Relaxed point defects in HfCaGe2Se6 (R3)

Each is one defect in a periodic cell, named by the atoms that it adds and removes. Nearby atoms may have rearranged, and its site needn't be the most stable one. Unless it was free, the lattice is the bulk crystal's, which may come from another functional.

One Se vacancy (Ca7Ge14Hf7Se41), relaxed in HSE06+D3(BJ):
69
Lattice="3.3352 9.6279 -6.462 -6.6704 7.7023 6.462 10.0056 1.9256 6.462" pbc="T T T"
Ge 3.376 9.671 -5.284
Se 1.461 9.748 -1.752
Se 0.893 13.626 -1.786
Se 1.168 5.573 -1.726
Se 4.352 7.871 -1.727
Se 8.068 9.715 -1.737
Se 4.493 11.319 -1.75
Ge 0.029 11.525 -1.176
Ge 3.423 5.803 -1.124
Ge 6.751 11.572 -1.149
Ca 3.295 13.45 -0.09
Ca 6.77 7.7 -0.029
Ca 0.21 7.789 0.012
Hf -0.003 15.403 0.014
Hf 10.067 9.627 0.06
Hf 3.445 9.653 0.075
Hf 0.29 3.935 0.249
Ge 3.472 5.816 1.227
Ge 0.013 11.535 1.172
Ge 6.714 11.578 1.192
Se -0.971 5.696 1.593
Se -0.957 2.126 1.748
Se -0.97 13.603 1.745
Se -1.012 17.196 1.737
Se 2.319 3.832 1.832
Se 5.737 5.629 1.822
Se 9.129 7.815 1.79
Se -1.255 9.647 1.777
Se 5.485 9.664 1.792
Se 12.128 9.686 1.757
Se 2.293 11.369 1.766
Se 9.006 11.415 1.759
Se 5.579 13.554 1.76
Se 2.037 15.43 1.75
Se 2.504 7.863 1.855
Se -2.247 7.418 4.641
Se 4.329 4.027 4.716
Se 1.281 5.785 4.678
Se 0.917 9.762 4.71
Se 4.707 11.573 4.692
Se -1.931 11.674 4.707
Se 1.148 13.224 4.719
Se 7.778 13.173 4.676
Se 4.312 15.544 4.718
Se 7.852 9.558 4.852
Se 4.446 7.516 4.98
Ge 0.006 7.66 5.282
Ge 3.416 13.446 5.307
Ge 8.031 7.313 5.778
Ca -3.261 9.597 6.299
Ca 6.71 3.885 6.413
Ca 3.267 9.673 6.447
Hf 6.746 11.422 6.449
Ca 6.715 15.356 6.386
Hf 3.272 5.759 6.53
Hf 0.041 11.549 6.514
Ge 5.934 7.596 6.86
Ge -0.007 7.68 7.628
Ge 3.435 13.446 7.654
Se 5.66 9.618 8.068
Se 5.324 5.751 8.192
Se -0.987 9.749 8.195
Se 5.713 13.213 8.202
Se 2.243 7.525 8.264
Se 2.057 11.633 8.276
Se 4.663 7.828 11.159
Se 1.09 9.439 11.189
Se 4.22 11.814 11.208
Ge 3.356 9.692 11.763
